Relaxed structures from a DFT study of Bi at the coincidence interface of Cu(111) with O-terminated α-Al2O3(0001)

They can include metastable forms and reference structures, such as a clean host or a free molecule. Learned potentials proposed many of the starting structures, and made any amorphous part.

A periodic cell (Al32BiCu89O60), relaxed in r2SCAN with the first 33 atoms held:
182
Lattice="8.8491 2.1896 0 -6.3208 6.5688 0 -5.0566 1.4597 24.2337" pbc="T T T"
Al -5.668 4.018 20.464
Al -1.266 5.081 20.464
Al -8.868 7.306 20.464
Al -4.425 8.388 20.479
Al -0.605 2.545 20.688
Al 3.775 3.622 20.688
Al -3.803 5.859 20.688
Al 0.632 6.928 20.709
O 2.323 3.228 21.606
O -3.418 7.313 21.606
O -5.859 8.053 21.606
O -2.062 2.115 21.668
O -4.718 2.909 21.668
O -0.275 4.017 21.669
O -2.702 4.812 21.668
O -5.242 5.409 21.669
O -1.436 9.169 21.669
O 1.787 5.976 21.751
O -7.97 6.215 21.751
O -0.77 6.404 21.751
Cu -3.16 3.279 22.769
Cu 0.541 5.309 23.058
Cu -6.769 5.469 23.058
Cu -0.724 7.817 23.058
Cu -5.756 3.238 23.263
Cu -1.898 5.547 23.263
Cu -8.148 7.62 23.263
Cu -0.692 3.242 23.363
Cu 1.855 3.245 23.362
Cu -4.363 5.435 23.363
Cu -5.639 7.639 23.362
Cu -10.747 7.728 23.363
Cu -3.169 7.71 23.362
Cu -3.167 3.285 0.856
Cu 0.621 1.138 1.038
Cu 3.119 1.069 1.039
Cu -0.661 3.288 1.045
Cu 1.933 3.264 1.042
Cu -4.423 5.453 1.047
Cu 4.434 3.298 1.053
Cu 6.914 3.3 1.055
Cu -1.899 5.441 1.053
Cu 0.646 5.465 1.126
Cu 3.186 5.49 1.055
Cu -0.649 7.652 1.129
Cu 1.889 7.679 1.126
Cu -0.65 0.39 3.115
Cu 3.165 2.546 3.097
Cu -1.921 2.578 3.079
Cu 0.623 2.576 3.083
Cu 5.685 2.561 3.137
Cu -3.176 4.732 3.078
Cu 1.916 4.738 3.119
Cu 4.443 4.749 3.085
Cu -0.646 4.752 3.119
Cu -4.452 6.938 3.085
Cu -1.92 6.926 3.12
Cu 3.16 6.932 3.119
Cu 0.628 6.937 3.159
Cu -0.648 1.838 5.134
Cu 1.882 1.842 5.129
Cu 0.622 4.03 5.145
Cu -5.705 6.204 5.146
Cu -3.192 6.221 5.136
Cu 4.425 1.837 5.176
Cu -4.421 4.012 5.162
Cu -1.916 4.036 5.157
Cu 3.178 4.016 5.16
Cu 5.696 4.027 5.181
Cu -0.65 6.225 5.172
Cu 1.91 6.204 5.167
Cu 0.632 8.4 5.194
Cu 0.625 1.077 7.162
Cu -3.164 3.287 7.249
Cu -0.651 3.257 7.162
Cu 1.877 3.31 7.184
Cu 4.437 3.309 7.249
Cu -4.446 5.477 7.2
Cu -1.963 5.54 7.179
Cu 0.635 5.513 7.169
Cu 3.168 5.478 7.231
Cu 1.896 7.65 7.237
Cu -3.177 7.717 7.189
Cu -1.884 1.088 7.256
Cu -0.633 7.694 7.26
Cu 0.633 2.405 9.207
Cu -4.344 6.959 9.215
Cu 3.091 2.704 9.256
Cu -5.687 4.747 9.324
Cu -3.279 4.787 9.301
Cu 1.889 4.804 9.256
Cu 4.395 4.806 9.334
Cu -6.861 6.867 9.298
Cu -1.944 7.19 9.334
Cu -1.947 2.422 9.363
Cu 5.684 2.61 9.351
Cu 0.665 7.051 9.376
Bi -0.727 4.76 9.476
Cu -1.092 1.188 11.423
Cu 5.276 3.926 11.414
Cu -4.356 4.259 11.4
Cu 2.867 4.537 11.392
Cu -2.587 6.134 11.402
Cu 2.055 7.442 11.445
Cu -0.525 7.893 11.444
Cu 0.926 3 11.489
Cu -1.967 3.591 11.548
Cu 0.529 5.446 11.544
Cu -5.051 6.934 11.454
Cu -2.873 8.578 11.472
O 0.409 1.555 12.825
O 2.413 3.22 12.842
O -0.336 3.94 12.779
O 4.152 5.041 12.833
O -5.197 5.412 12.822
O -0.734 6.475 12.776
O -3.477 7.229 12.829
O 0.949 8.34 12.812
O -2.053 2.128 12.874
O -2.767 4.829 12.859
O 1.715 5.94 12.883
O -1.485 9.181 12.853
Al -5.672 4 13.848
Al -1.259 5.108 13.816
Al -8.857 7.271 13.849
Al -4.431 8.38 13.846
Al -0.64 2.548 14.067
Al 3.795 3.633 14.076
Al -3.799 5.827 14.071
Al 0.64 6.923 14.069
O 0.895 2.833 15.046
O -1.647 3.733 15.045
O 0.113 5.451 15.043
O -2.255 6.121 15.043
O -3.527 1.728 15.063
O -4.309 4.36 15.057
O 2.786 4.821 15.062
O -6.682 5.021 15.064
O -4.811 7.011 15.051
O -7.472 7.639 15.054
O -0.378 8.098 15.057
O -3.051 8.734 15.056
Al -3.158 3.273 15.935
Al 1.263 4.371 15.935
Al -6.322 6.558 15.943
Al -1.896 7.653 15.94
Al -5.691 4.005 16.406
Al -1.265 5.103 16.39
Al -8.847 7.289 16.406
Al -4.425 8.385 16.404
O 2.239 3.364 17.25
O -3.256 7.312 17.25
O -5.937 7.91 17.25
O -2.183 2.267 17.256
O -4.522 2.937 17.259
O -0.101 4.037 17.254
O -2.772 4.627 17.252
O -5.349 5.546 17.263
O 1.65 5.724 17.267
O -7.687 6.22 17.27
O -0.918 6.641 17.264
O -1.504 9.002 17.26
Al -0.629 2.549 18.13
Al 3.791 3.64 18.131
Al -3.792 5.832 18.131
Al 0.63 6.925 18.144
Al -3.16 3.277 18.59
Al 1.267 4.37 18.599
Al -6.32 6.566 18.602
Al -1.9 7.654 18.6
O 0.749 2.865 19.433
O -4.757 6.87 19.434
O -2.945 8.857 19.434
O -3.677 1.782 19.462
O -1.606 3.579 19.462
O -4.196 4.473 19.463
O 2.821 4.695 19.46
O -6.837 5.073 19.492
O 0.233 5.564 19.491
O -2.396 6.147 19.46
O -7.378 7.75 19.46
O -0.349 7.954 19.491

A periodic cell (Al32BiCu89O60), relaxed in r2SCAN with the first 33 atoms held:
182
Lattice="8.8491 2.1896 0 -6.3208 6.5688 0 -5.0566 1.4597 24.2337" pbc="T T T"
Al -5.668 4.018 20.464
Al -1.266 5.081 20.464
Al -8.868 7.306 20.464
Al -4.425 8.388 20.479
Al -0.605 2.545 20.688
Al 3.775 3.622 20.688
Al -3.803 5.859 20.688
Al 0.632 6.928 20.709
O 2.323 3.228 21.606
O -3.418 7.313 21.606
O -5.859 8.053 21.606
O -2.062 2.115 21.668
O -4.718 2.909 21.668
O -0.275 4.017 21.669
O -2.702 4.812 21.668
O -5.242 5.409 21.669
O -1.436 9.169 21.669
O 1.787 5.976 21.751
O -7.97 6.215 21.751
O -0.77 6.404 21.751
Cu -3.16 3.279 22.769
Cu 0.541 5.309 23.058
Cu -6.769 5.469 23.058
Cu -0.724 7.817 23.058
Cu -5.756 3.238 23.263
Cu -1.898 5.547 23.263
Cu -8.148 7.62 23.263
Cu -0.692 3.242 23.363
Cu 1.855 3.245 23.362
Cu -4.363 5.435 23.363
Cu -5.639 7.639 23.362
Cu -10.747 7.728 23.363
Cu -3.169 7.71 23.362
Cu -3.158 3.28 0.862
Cu 0.631 1.134 1.036
Cu 3.127 1.064 1.038
Cu -0.654 3.285 1.049
Cu 1.939 3.261 1.037
Cu 4.444 3.297 1.047
Cu -4.416 5.446 1.048
Cu 6.927 3.297 1.056
Cu -1.895 5.436 1.056
Cu 0.648 5.462 1.127
Cu 3.193 5.486 1.055
Cu -0.643 7.65 1.127
Cu 1.898 7.674 1.126
Cu -0.627 0.383 3.116
Cu 3.181 2.544 3.08
Cu -1.902 2.571 3.09
Cu 0.64 2.566 3.079
Cu 5.706 2.561 3.127
Cu -3.165 4.719 3.09
Cu -0.639 4.744 3.127
Cu 1.923 4.732 3.116
Cu 4.455 4.742 3.089
Cu -4.429 6.924 3.081
Cu -1.906 6.918 3.118
Cu 3.17 6.918 3.127
Cu 0.639 6.93 3.155
Cu 1.912 1.823 5.107
Cu 4.441 1.841 5.138
Cu 0.631 4.005 5.137
Cu -5.658 6.192 5.138
Cu -0.621 1.831 5.151
Cu -4.409 3.995 5.187
Cu -1.898 4.021 5.186
Cu 3.187 4.012 5.151
Cu 5.719 4.023 5.184
Cu -3.151 6.193 5.153
Cu -0.635 6.209 5.176
Cu 1.914 6.185 5.176
Cu 0.661 8.402 5.175
Cu 0.67 1.074 7.152
Cu -0.645 3.271 7.224
Cu 1.889 3.273 7.151
Cu 4.45 3.316 7.224
Cu 0.622 5.422 7.172
Cu -4.383 5.45 7.226
Cu -3.138 7.687 7.153
Cu -0.644 7.708 7.173
Cu 1.968 7.663 7.172
Cu -1.861 1.089 7.267
Cu -3.143 3.284 7.283
Cu -1.885 5.488 7.27
Cu 3.165 5.459 7.268
Cu 0.612 2.452 9.191
Cu 3.118 2.639 9.193
Cu -4.3 6.947 9.197
Cu -1.903 2.476 9.349
Cu 1.807 4.589 9.29
Cu -6.753 6.916 9.292
Cu -1.958 7.098 9.295
Cu 5.613 2.681 9.375
Cu -0.68 4.59 9.375
Cu -5.513 4.764 9.377
Cu -3.067 4.757 9.353
Cu 4.388 4.803 9.351
Bi 0.648 6.928 9.468
Cu -1.021 1.252 11.414
Cu -3.494 1.854 11.441
Cu 0.945 3.005 11.443
Cu -1.749 3.696 11.441
Cu -4.216 4.287 11.443
Cu 2.878 4.627 11.413
Cu -2.466 6.139 11.415
Cu -4.97 6.965 11.444
Cu -2.915 8.616 11.442
Cu -6.678 5.304 11.543
Cu 0.361 5.317 11.542
Cu -0.617 7.974 11.539
O 0.421 1.559 12.823
O -2.03 2.157 12.85
O 4.841 2.65 12.848
O 2.413 3.23 12.823
O -0.29 3.952 12.85
O 1.719 5.956 12.809
O -0.749 6.477 12.809
O -3.456 7.238 12.825
O 0.936 8.352 12.81
O -4.692 2.864 12.85
O -2.749 4.816 12.851
O -5.173 5.426 12.851
Al -5.684 4.004 13.846
Al -1.266 5.105 13.846
Al -8.843 7.297 13.846
Al -4.422 8.388 13.84
Al -0.629 2.552 14.073
Al 3.797 3.642 14.072
Al -3.792 5.832 14.074
Al 0.635 6.928 14.053
O -3.522 1.739 15.059
O 0.904 2.836 15.051
O -1.642 3.734 15.06
O -4.31 4.364 15.06
O 2.779 4.826 15.053
O -6.686 5.024 15.052
O 0.118 5.462 15.052
O -2.258 6.122 15.054
O -4.805 7.018 15.051
O -7.467 7.647 15.053
O -0.377 8.109 15.052
O -3.045 8.742 15.05
Al -3.158 3.279 15.94
Al 1.263 4.375 15.938
Al -6.319 6.56 15.938
Al -1.891 7.66 15.938
Al -5.689 4.007 16.403
Al -1.263 5.106 16.403
Al -8.845 7.292 16.403
Al -4.423 8.388 16.402
O 2.241 3.367 17.249
O -3.255 7.316 17.249
O -5.936 7.912 17.249
O -2.183 2.268 17.258
O -4.522 2.939 17.258
O -0.099 4.04 17.259
O -2.772 4.63 17.258
O -5.348 5.549 17.259
O 1.652 5.728 17.267
O -7.685 6.221 17.267
O -0.916 6.646 17.267
O -1.502 9.007 17.259
Al -0.629 2.549 18.131
Al 3.792 3.642 18.131
Al -3.793 5.836 18.131
Al 0.633 6.928 18.144
Al -3.16 3.279 18.593
Al 1.269 4.371 18.6
Al -6.32 6.568 18.6
Al -1.899 7.656 18.6
O 0.749 2.866 19.433
O -4.757 6.871 19.433
O -2.945 8.858 19.433
O -3.677 1.783 19.463
O -1.606 3.579 19.463
O -4.197 4.474 19.463
O 2.822 4.696 19.46
O -6.837 5.074 19.491
O 0.233 5.565 19.491
O -2.395 6.148 19.46
O -7.378 7.75 19.46
O -0.348 7.955 19.491

A periodic cell (Al32BiCu89O60), relaxed in r2SCAN with the first 33 atoms held:
182
Lattice="8.8491 2.1896 0 -6.3208 6.5688 0 -5.0566 1.4597 24.2337" pbc="T T T"
Al -5.668 4.018 20.464
Al -1.266 5.081 20.464
Al -8.868 7.306 20.464
Al -4.425 8.388 20.479
Al -0.605 2.545 20.688
Al 3.775 3.622 20.688
Al -3.803 5.859 20.688
Al 0.632 6.928 20.709
O 2.323 3.228 21.606
O -3.418 7.313 21.606
O -5.859 8.053 21.606
O -2.062 2.115 21.668
O -4.718 2.909 21.668
O -0.275 4.017 21.669
O -2.702 4.812 21.668
O -5.242 5.409 21.669
O -1.436 9.169 21.669
O 1.787 5.976 21.751
O -7.97 6.215 21.751
O -0.77 6.404 21.751
Cu -3.16 3.279 22.769
Cu 0.541 5.309 23.058
Cu -6.769 5.469 23.058
Cu -0.724 7.817 23.058
Cu -5.756 3.238 23.263
Cu -1.898 5.547 23.263
Cu -8.148 7.62 23.263
Cu -0.692 3.242 23.363
Cu 1.855 3.245 23.362
Cu -4.363 5.435 23.363
Cu -5.639 7.639 23.362
Cu -10.747 7.728 23.363
Cu -3.169 7.71 23.362
Cu -3.147 3.307 0.844
Cu 3.136 1.088 1.04
Cu 0.644 1.162 1.026
Cu -0.639 3.31 1.038
Cu 1.951 3.29 1.037
Cu 4.451 3.32 1.034
Cu 6.933 3.322 1.046
Cu -4.405 5.477 1.045
Cu 3.204 5.517 1.037
Cu -1.882 5.461 1.05
Cu 0.665 5.487 1.118
Cu -0.636 7.673 1.118
Cu 1.902 7.706 1.118
Cu 4.477 4.799 3.044
Cu -0.611 0.437 3.106
Cu -1.877 2.623 3.057
Cu 0.668 2.618 3.075
Cu 3.201 2.589 3.078
Cu 5.717 2.604 3.102
Cu -3.14 4.775 3.063
Cu -0.604 4.793 3.107
Cu 1.953 4.788 3.101
Cu -4.416 6.98 3.083
Cu -1.884 6.962 3.112
Cu 0.655 6.979 3.14
Cu 3.184 6.981 3.103
Cu -0.587 1.913 5.125
Cu 1.942 1.898 5.128
Cu 4.475 1.889 5.135
Cu -4.381 4.09 5.114
Cu -1.855 4.103 5.126
Cu 0.685 4.095 5.13
Cu 3.225 4.085 5.114
Cu 5.741 4.098 5.107
Cu -5.654 6.271 5.141
Cu -3.129 6.27 5.132
Cu 1.934 6.271 5.149
Cu 0.669 8.463 5.149
Cu -0.598 6.27 5.174
Cu -3.097 3.405 7.144
Cu 4.504 3.372 7.144
Cu 3.236 5.591 7.144
Cu -1.846 1.177 7.155
Cu 0.69 1.181 7.163
Cu -0.579 3.398 7.152
Cu 1.965 3.394 7.156
Cu -4.348 5.58 7.19
Cu -1.868 5.581 7.223
Cu 0.683 5.578 7.212
Cu -0.577 7.74 7.222
Cu -3.09 7.763 7.17
Cu 1.936 7.752 7.189
Cu -1.878 2.619 9.141
Cu 4.525 4.837 9.126
Cu 5.753 2.626 9.244
Cu 0.683 2.708 9.153
Cu 3.238 2.697 9.189
Cu -0.588 4.885 9.221
Cu 2.028 4.929 9.159
Cu -5.606 4.967 9.191
Cu -6.881 7.044 9.215
Cu -4.319 7.113 9.227
Cu -1.829 7.063 9.312
Cu -3.094 4.818 9.372
Cu 0.716 7.073 9.36
Cu 3.57 5.838 11.044
Cu -0.89 3.317 11.101
Cu -5.631 7.895 11.129
Cu -1.773 1.116 11.222
Cu 4.558 3.522 11.176
Cu -1.792 5.69 11.318
Cu -4.219 5.872 11.35
Cu -3.035 8.077 11.312
Cu -6.691 5.598 11.472
Cu -0.544 7.811 11.455
Bi 1.367 4.409 11.714
Cu -3.112 3.327 11.832
O 2.44 3.113 12.831
O 4.045 5.012 12.764
O -0.747 6.444 12.807
O 0.894 8.342 12.795
O -1.502 9.168 12.839
O -2.027 2.152 12.873
O -0.28 3.934 12.907
O -2.734 4.841 12.878
O -5.225 5.412 12.888
O 1.689 6.018 12.889
O -3.475 7.161 12.87
O -5.949 8.08 12.912
Al -8.883 7.29 13.83
Al -4.463 8.306 13.841
Al -5.668 3.994 13.862
Al -1.268 5.102 13.876
Al -0.631 2.502 14.089
Al 3.785 3.586 14.059
Al -3.802 5.816 14.096
Al 0.603 6.932 14.075
O -3.546 1.729 15.049
O 2.772 4.798 15.034
O 0.898 2.812 15.073
O -1.642 3.712 15.07
O -4.31 4.335 15.062
O -6.696 5.007 15.07
O 0.113 5.452 15.068
O -2.265 6.097 15.086
O -4.811 6.984 15.098
O -7.498 7.616 15.069
O -0.401 8.098 15.053
O -3.062 8.707 15.054
Al -3.16 3.258 15.947
Al 1.26 4.354 15.946
Al -1.908 7.644 15.949
Al -6.334 6.543 15.954
Al -5.697 3.994 16.411
Al -1.269 5.093 16.42
Al -8.854 7.276 16.402
Al -4.432 8.372 16.406
O -2.192 2.253 17.261
O -4.529 2.926 17.259
O 2.238 3.355 17.256
O -0.103 4.029 17.269
O -2.78 4.615 17.267
O -5.356 5.531 17.272
O 1.648 5.713 17.27
O -7.695 6.209 17.275
O -0.921 6.636 17.277
O -3.26 7.308 17.265
O -5.945 7.898 17.261
O -1.508 8.996 17.26
Al -0.635 2.538 18.135
Al 3.788 3.631 18.133
Al -3.799 5.827 18.136
Al 0.629 6.917 18.148
Al -3.164 3.272 18.596
Al 1.266 4.363 18.604
Al -6.324 6.561 18.606
Al -1.902 7.65 18.605
O 0.747 2.86 19.437
O -4.76 6.866 19.439
O -2.945 8.854 19.438
O -3.68 1.778 19.464
O -1.609 3.574 19.465
O -4.198 4.469 19.467
O 2.82 4.692 19.462
O -6.839 5.069 19.494
O 0.233 5.56 19.494
O -2.397 6.143 19.464
O -7.381 7.746 19.464
O -0.351 7.952 19.495

A periodic cell (Al32Cu90O60), relaxed in r2SCAN with the first 33 atoms held:
182
Lattice="8.8491 2.1896 0 -6.3208 6.5688 0 -5.0566 1.4597 24.2337" pbc="T T T"
Al -5.668 4.018 20.464
Al -1.266 5.081 20.464
Al -8.868 7.306 20.464
Al -4.425 8.388 20.479
Al -0.605 2.545 20.688
Al 3.775 3.622 20.688
Al -3.803 5.859 20.688
Al 0.632 6.928 20.709
O 2.323 3.228 21.606
O -3.418 7.313 21.606
O -5.859 8.053 21.606
O -2.062 2.115 21.668
O -4.718 2.909 21.668
O -0.275 4.017 21.669
O -2.702 4.812 21.668
O -5.242 5.409 21.669
O -1.436 9.169 21.669
O 1.787 5.976 21.751
O -7.97 6.215 21.751
O -0.77 6.404 21.751
Cu -3.16 3.279 22.769
Cu 0.541 5.309 23.058
Cu -6.769 5.469 23.058
Cu -0.724 7.817 23.058
Cu -5.756 3.238 23.263
Cu -1.898 5.547 23.263
Cu -8.148 7.62 23.263
Cu -0.692 3.242 23.363
Cu 1.855 3.245 23.362
Cu -4.363 5.435 23.363
Cu -5.639 7.639 23.362
Cu -10.747 7.728 23.363
Cu -3.169 7.71 23.362
Cu -3.147 3.32 0.859
Cu 0.645 1.173 1.037
Cu 4.452 3.332 1.047
Cu 3.139 1.103 1.054
Cu -0.639 3.323 1.05
Cu 1.951 3.306 1.054
Cu 6.935 3.333 1.056
Cu -4.405 5.49 1.059
Cu -1.882 5.477 1.066
Cu 0.663 5.501 1.133
Cu 3.203 5.528 1.052
Cu -0.634 7.685 1.133
Cu 1.904 7.716 1.131
Cu -0.61 0.462 3.129
Cu -1.879 2.648 3.081
Cu 0.668 2.644 3.098
Cu 3.204 2.618 3.106
Cu 5.72 2.63 3.128
Cu -3.142 4.804 3.096
Cu -0.607 4.818 3.136
Cu 1.952 4.815 3.131
Cu 4.477 4.824 3.075
Cu -4.414 7.005 3.108
Cu -1.884 6.99 3.143
Cu 3.186 7.006 3.135
Cu 0.658 7.004 3.171
Cu 1.945 1.936 5.154
Cu 4.482 1.932 5.179
Cu -0.587 1.951 5.156
Cu -4.385 4.124 5.166
Cu -1.862 4.137 5.168
Cu 0.682 4.132 5.168
Cu 3.227 4.125 5.16
Cu 5.742 4.134 5.151
Cu -5.651 6.312 5.181
Cu -3.13 6.311 5.18
Cu -0.596 6.309 5.209
Cu 1.94 6.307 5.197
Cu 0.676 8.502 5.19
Cu -1.837 1.232 7.207
Cu 0.696 1.243 7.203
Cu -3.108 3.445 7.212
Cu -0.585 3.45 7.201
Cu 1.964 3.441 7.196
Cu 4.506 3.436 7.215
Cu -4.359 5.62 7.247
Cu 3.223 5.625 7.236
Cu -3.085 7.823 7.217
Cu 1.953 7.795 7.247
Cu -1.856 5.633 7.265
Cu 0.692 5.624 7.26
Cu -0.562 7.792 7.27
Cu -1.864 2.699 9.219
Cu 0.696 2.788 9.216
Cu 5.754 2.701 9.294
Cu 3.22 2.782 9.251
Cu 1.952 4.928 9.298
Cu 4.506 4.944 9.264
Cu -5.588 4.963 9.303
Cu -0.55 4.961 9.289
Cu -6.861 7.089 9.252
Cu -4.317 7.162 9.256
Cu -3.061 4.9 9.37
Cu -1.832 7.146 9.356
Cu 0.731 7.116 9.414
Cu -0.753 3.427 11.147
Cu -1.743 1.204 11.236
Cu 4.53 3.583 11.249
Cu 3.219 5.68 11.192
Cu -5.593 7.982 11.158
Cu -1.778 5.747 11.337
Cu -4.221 5.866 11.34
Cu -3.071 8.188 11.382
Cu -6.671 5.674 11.493
Cu -0.538 7.853 11.467
Cu -3.121 3.402 11.71
Cu 1.298 4.355 11.887
O 2.448 3.076 12.703
O 1.747 6 12.699
O 4.131 4.994 12.799
O -0.747 6.468 12.817
O 0.897 8.353 12.792
O -1.497 9.131 12.842
O -2.064 2.177 12.863
O -0.255 3.934 12.896
O -2.724 4.844 12.854
O -5.208 5.406 12.885
O -3.487 7.142 12.854
O -5.981 8.035 12.934
Al -5.678 3.968 13.825
Al -8.88 7.301 13.839
Al -4.47 8.323 13.813
Al -1.247 5.091 13.855
Al 3.767 3.576 14.029
Al 0.624 6.912 14.016
Al -0.636 2.516 14.069
Al -3.803 5.806 14.107
O 2.756 4.787 14.998
O -6.696 4.997 15.027
O 0.128 5.451 15.041
O -0.386 8.087 15.039
O -3.064 8.702 15.033
O -3.557 1.716 15.05
O 0.902 2.812 15.053
O -1.644 3.714 15.064
O -4.318 4.324 15.055
O -2.261 6.09 15.074
O -4.81 6.985 15.088
O -7.501 7.626 15.066
Al -3.162 3.249 15.937
Al 1.258 4.35 15.93
Al -6.338 6.538 15.933
Al -1.9 7.642 15.93
Al -5.695 3.99 16.39
Al -1.272 5.09 16.407
Al -8.855 7.271 16.396
Al -4.432 8.366 16.39
O 2.238 3.351 17.244
O -2.194 2.25 17.259
O -4.534 2.921 17.25
O -0.103 4.028 17.259
O -2.782 4.612 17.261
O -5.359 5.527 17.257
O 1.65 5.711 17.255
O -7.693 6.203 17.264
O -0.919 6.631 17.268
O -3.259 7.305 17.255
O -5.946 7.897 17.253
O -1.509 8.991 17.255
Al -0.635 2.537 18.128
Al 3.787 3.627 18.127
Al -3.801 5.825 18.128
Al 0.631 6.913 18.141
Al -3.165 3.271 18.59
Al 1.267 4.361 18.595
Al -6.324 6.56 18.596
Al -1.903 7.646 18.596
O 0.747 2.86 19.435
O -4.761 6.865 19.435
O -2.945 8.852 19.436
O -3.68 1.777 19.463
O -1.609 3.574 19.464
O -4.199 4.468 19.465
O 2.819 4.691 19.46
O -6.839 5.068 19.491
O 0.235 5.558 19.491
O -2.398 6.142 19.463
O -7.38 7.744 19.463
O -0.351 7.95 19.493

A slab (Al32Cu90O60), relaxed in r2SCAN with the first 33 atoms held:
182
Lattice="8.8491 2.1896 0 -6.3208 6.5688 0 0 0 36.83" pbc="T T F"
Al 1.896 1.819 15.084
Al 6.302 2.927 15.069
Al -1.266 5.08 15.069
Al 3.181 6.208 15.069
Al -0.605 2.545 15.293
Al 3.775 3.622 15.293
Al -3.803 5.859 15.293
Al 0.632 6.928 15.314
O 2.903 0.744 16.211
O 0.462 1.484 16.211
O 2.323 3.228 16.211
O 4.885 2.6 16.274
O -0.275 4.017 16.274
O 6.787 4.305 16.273
O -2.702 4.812 16.273
O 4.132 5.099 16.273
O 3.607 7.598 16.274
O 7.2 1.836 16.356
O 1.787 5.976 16.356
O -0.77 6.404 16.356
Cu 5.689 5.468 17.374
Cu 0.541 5.309 17.663
Cu 2.08 7.658 17.663
Cu -0.725 7.817 17.663
Cu 7.022 3.241 17.867
Cu 3.093 5.427 17.867
Cu -1.898 5.547 17.867
Cu 0.682 1.07 17.967
Cu 3.152 1.142 17.967
Cu -0.692 3.242 17.968
Cu 1.855 3.245 17.967
Cu 4.422 3.349 17.968
Cu -4.363 5.435 17.968
O -3.718 4.335 6.498
O 4.138 5.763 7.092
O -0.112 5.979 7.246
O 0.677 1.385 7.349
O -0.789 3.369 7.272
O 3.117 3.21 7.376
O 1.299 5.551 7.426
O -4.463 6.942 7.358
O 0.824 8.274 7.448
O -1.96 2.461 7.487
O 4.543 2.614 7.468
O -2.944 5.09 7.49
Al 6.335 3.03 8.122
Al 2.839 6.122 8.247
Al 2.048 1.953 8.284
Al -1.262 4.922 8.252
Al 0.494 7.05 8.675
Al -0.567 2.429 8.819
Al -3.872 5.898 8.85
Al 3.883 3.585 8.968
O 0.989 2.91 9.517
O -2.222 6.158 9.515
O 2.163 7.228 9.519
O 5.421 4.006 9.583
O 2.784 4.835 9.562
O 4.498 6.565 9.632
O 5.855 1.593 9.675
O 3.26 2.112 9.69
O 7.698 3.22 9.66
O -1.606 3.739 9.666
O 0.093 5.467 9.655
O 1.492 0.487 9.777
Al -3.138 3.327 10.53
Al 1.254 4.404 10.527
Al -1.887 7.624 10.58
Al 2.509 8.733 10.559
Al 6.323 2.909 10.941
Al -1.232 5.104 10.945
Al 3.185 6.213 10.945
Al 1.89 1.796 11.012
O 4.815 2.453 11.843
O 2.251 3.375 11.804
O -0.086 4.031 11.837
O 6.663 4.461 11.835
O -2.766 4.653 11.817
O 4.327 5.122 11.806
O 1.669 5.74 11.812
O 1.156 8.4 11.842
O 0.368 1.359 11.855
O -0.919 6.632 11.86
O -3.247 7.306 11.862
O 3.488 7.73 11.853
Al -0.641 2.554 12.737
Al 3.795 3.646 12.731
Al -3.796 5.828 12.739
Al 0.637 6.922 12.738
Al 8.843 2.192 13.208
Al 1.269 4.367 13.193
Al 5.692 5.463 13.181
Al -1.899 7.655 13.215
O 3.371 2.294 14.024
O 0.75 2.866 14.025
O -1.606 3.583 14.047
O -4.197 4.47 14.044
O 2.824 4.699 14.038
O -4.758 6.868 14.027
O -1.065 1.184 14.055
O 5.17 3.974 14.052
O 0.236 5.565 14.072
O -2.396 6.144 14.059
O 2.011 7.26 14.08
O -0.345 7.955 14.081
Cu 0.632 6.927 19.71
Cu -1.931 2.522 19.892
Cu 5.695 2.528 19.899
Cu 8.218 2.514 19.905
Cu -3.122 4.721 19.893
Cu -0.619 4.753 19.9
Cu 1.867 4.753 19.906
Cu 4.419 4.779 19.893
Cu -1.868 6.945 19.906
Cu 3.141 6.931 19.899
Cu 0.618 2.537 19.978
Cu 3.158 2.565 19.978
Cu -4.408 6.921 19.977
Cu 6.941 1.793 21.945
Cu -0.613 6.192 21.947
Cu 1.883 6.209 21.946
Cu -0.651 1.796 21.984
Cu 1.894 1.812 22.02
Cu 4.425 1.806 21.99
Cu -1.888 3.989 21.955
Cu 0.633 4.007 21.99
Cu 3.153 4.024 21.985
Cu 5.671 3.998 21.954
Cu -5.696 6.192 21.988
Cu -3.14 6.184 21.985
Cu 4.428 6.205 21.954
Cu -0.632 3.271 24.033
Cu 4.416 3.262 24.032
Cu 6.933 3.264 24.028
Cu -1.89 5.45 24.028
Cu -4.436 5.463 24.031
Cu 0.639 5.465 24.042
Cu 3.155 5.472 24.027
Cu 5.682 5.459 24.014
Cu -0.639 7.634 24.042
Cu 1.878 7.657 24.041
Cu 0.615 1.084 24.052
Cu 3.155 1.067 24.052
Cu 1.899 3.274 24.053
Cu 3.16 2.509 26.104
Cu 5.687 2.517 26.099
Cu -1.89 2.556 26.073
Cu 0.637 2.551 26.105
Cu 8.197 2.557 26.114
Cu -3.193 4.727 26.071
Cu -0.627 4.74 26.1
Cu 1.912 4.718 26.114
Cu 4.426 4.7 26.07
Cu -4.459 6.915 26.102
Cu -1.919 6.894 26.116
Cu 0.623 6.913 26.127
Cu 3.13 6.915 26.094
Cu 5.784 3.997 28.105
Cu -1.959 4.088 28.107
Cu 4.358 6.092 28.098
Cu 1.88 1.795 28.183
Cu 4.456 1.784 28.169
Cu 6.995 1.806 28.189
Cu -0.603 1.896 28.17
Cu 3.216 3.898 28.165
Cu 0.619 4.027 28.169
Cu -5.745 6.148 28.166
Cu 1.862 6.114 28.187
Cu -3.284 6.173 28.164
Cu -0.683 6.224 28.19
Cu 3.27 2.24 30.221
Cu 0.765 2.755 30.222
Cu 7.599 3.144 30.247
Cu 0.274 5.37 30.232
Cu -2.174 6.019 30.246
Cu -4.735 6.895 30.221
Cu 2.093 7.352 30.233
Cu -0.532 7.918 30.231
Cu -1.685 3.42 30.323
Cu 5.081 3.995 30.327
Cu -4.123 4.427 30.338
Cu 2.722 4.886 30.253
